Relaxed structures from a DFT study of the reaction PH3(g) + H* → PH2* + H2(g) (exchange with a surface group; the two bonds swap partners) at a surface Si atom on H-covered Si(111)

They can include metastable forms and reference structures, such as a clean host or a free molecule. Learned potentials proposed many of the starting structures, and made any amorphous part.

A slab (H21PSi72), relaxed in r2SCAN+rVV10 with the first 27 atoms held:
94
Lattice="11.5311 0 0 -5.7655 9.9862 0 0 0 30" pbc="T T F"
H 0 0 6
H 3.844 0 6
H 7.687 0 6
H -1.922 3.329 6
H 1.922 3.329 6
H 5.765 3.329 6
H -3.844 6.657 6
H 0 6.657 6
H 3.844 6.657 6
Si 0 0 7.49
Si 3.844 0 7.49
Si 7.687 0 7.49
Si -1.922 3.329 7.49
Si 1.922 3.329 7.49
Si 5.765 3.329 7.49
Si -3.844 6.657 7.49
Si 0 6.657 7.49
Si 3.844 6.657 7.49
Si 0 2.219 8.275
Si 3.844 2.219 8.275
Si 7.687 2.219 8.275
Si -1.922 5.548 8.275
Si 1.922 5.548 8.275
Si 5.766 5.548 8.275
Si -3.844 8.877 8.275
Si 0 8.877 8.275
Si 3.844 8.877 8.275
Si 0 2.22 10.624
Si 3.845 2.219 10.624
Si 7.688 2.219 10.624
Si -1.921 5.548 10.624
Si 1.922 5.548 10.625
Si 5.766 5.548 10.624
Si -3.843 8.875 10.624
Si 0.001 8.876 10.625
Si 3.844 8.876 10.625
Si 1.922 1.108 11.405
Si 5.767 1.109 11.41
Si 9.61 1.109 11.41
Si 0.001 4.439 11.411
Si 3.845 4.438 11.409
Si 7.689 4.438 11.41
Si -1.92 7.766 11.411
Si 1.923 7.767 11.413
Si 5.767 7.766 11.41
Si 1.922 1.107 13.756
Si 5.769 1.109 13.762
Si 9.61 1.109 13.763
Si 0.001 4.44 13.764
Si 3.846 4.438 13.762
Si 7.689 4.438 13.763
Si -1.918 7.765 13.764
Si 1.924 7.767 13.767
Si 5.768 7.766 13.763
Si 0.002 -0.001 14.548
Si 3.844 0 14.542
Si -1.919 3.328 14.55
Si 1.924 3.325 14.54
Si 5.768 3.328 14.549
Si 7.69 -0.001 14.553
Si -3.841 6.656 14.55
Si 0.004 6.657 14.559
Si 3.847 6.657 14.552
Si 3.843 0 16.89
Si 7.691 0 16.906
Si -1.918 3.328 16.902
Si 1.925 3.322 16.888
Si 5.769 3.328 16.9
Si -3.84 6.657 16.902
Si 0.005 6.659 16.916
Si 3.849 6.658 16.904
Si -5.765 9.984 16.899
Si 0.005 2.217 17.66
Si 3.846 2.217 17.656
Si 7.691 2.219 17.665
Si -1.919 5.546 17.667
Si 1.931 5.536 17.656
Si 5.77 5.546 17.665
Si -3.84 8.877 17.66
Si -0.002 8.885 17.663
Si 3.848 8.876 17.671
H 1.948 5.496 19.15
H 0.011 2.221 19.156
H 3.84 2.215 19.152
H 7.691 2.225 19.16
H -1.926 5.541 19.164
H 5.77 5.545 19.16
H -3.835 8.88 19.156
H -0.024 8.913 19.156
H 3.857 8.88 19.165
H 0.151 6.67 20.875
P 1.354 7.197 21.413
H 1.746 5.947 21.959
H 0.725 7.612 22.617

A slab (H19PSi72), relaxed in r2SCAN+rVV10 with the first 27 atoms held:
92
Lattice="11.5311 0 0 -5.7655 9.9862 0 0 0 30" pbc="T T F"
H 0 0 6
H 3.844 0 6
H 7.687 0 6
H -1.922 3.329 6
H 1.922 3.329 6
H 5.765 3.329 6
H -3.844 6.657 6
H 0 6.657 6
H 3.844 6.657 6
Si 0 0 7.49
Si 3.844 0 7.49
Si 7.687 0 7.49
Si -1.922 3.329 7.49
Si 1.922 3.329 7.49
Si 5.765 3.329 7.49
Si -3.844 6.657 7.49
Si 0 6.657 7.49
Si 3.844 6.657 7.49
Si 0 2.219 8.275
Si 3.844 2.219 8.275
Si 7.687 2.219 8.275
Si -1.922 5.548 8.275
Si 1.922 5.548 8.275
Si 5.766 5.548 8.275
Si -3.844 8.877 8.275
Si 0 8.877 8.275
Si 3.844 8.877 8.275
Si 0 2.219 10.624
Si 3.844 2.219 10.624
Si 7.688 2.219 10.624
Si -1.922 5.548 10.624
Si 1.922 5.548 10.624
Si 5.766 5.548 10.624
Si -3.844 8.877 10.623
Si 0 8.877 10.624
Si 3.844 8.877 10.624
Si 1.922 1.109 11.41
Si 5.767 1.109 11.411
Si 9.61 1.109 11.411
Si 0.001 4.438 11.41
Si 3.845 4.438 11.41
Si 7.688 4.438 11.411
Si -1.922 7.767 11.408
Si 1.923 7.767 11.41
Si 5.766 7.767 11.409
Si 1.923 1.109 13.762
Si 5.768 1.109 13.764
Si 9.611 1.109 13.764
Si 0.001 4.438 13.763
Si 3.846 4.437 13.763
Si 7.689 4.437 13.764
Si -1.922 7.767 13.759
Si 1.922 7.766 13.763
Si 5.767 7.766 13.762
Si 1.924 3.328 14.548
Si -3.842 6.657 14.548
Si -0.001 6.658 14.546
Si 3.846 6.656 14.547
Si -1.92 9.985 14.548
Si -1.919 3.328 14.551
Si 5.768 3.327 14.552
Si -5.763 9.985 14.55
Si 1.924 9.984 14.551
Si -1.918 3.327 16.903
Si 1.929 3.328 16.899
Si 5.769 3.326 16.906
Si -3.841 6.656 16.899
Si 0.005 6.654 16.898
Si 3.847 6.651 16.899
Si -5.762 9.983 16.903
Si -1.919 9.984 16.899
Si 1.925 9.983 16.904
Si 0.006 2.218 17.663
Si 3.849 2.215 17.667
Si 7.692 2.216 17.666
Si -1.918 5.547 17.663
Si 1.925 5.546 17.671
Si 5.771 5.545 17.667
Si -3.839 8.874 17.663
Si 0.002 8.873 17.663
Si 3.848 8.871 17.664
H 0.006 2.215 19.16
H 3.848 2.206 19.162
H 7.694 2.216 19.162
H -1.925 5.548 19.159
H 5.778 5.55 19.162
H -3.838 8.873 19.159
H -0.004 8.878 19.159
H 3.85 8.871 19.16
P 2.064 5.469 19.938
H 0.726 5.018 20.112
H 1.714 6.837 20.113
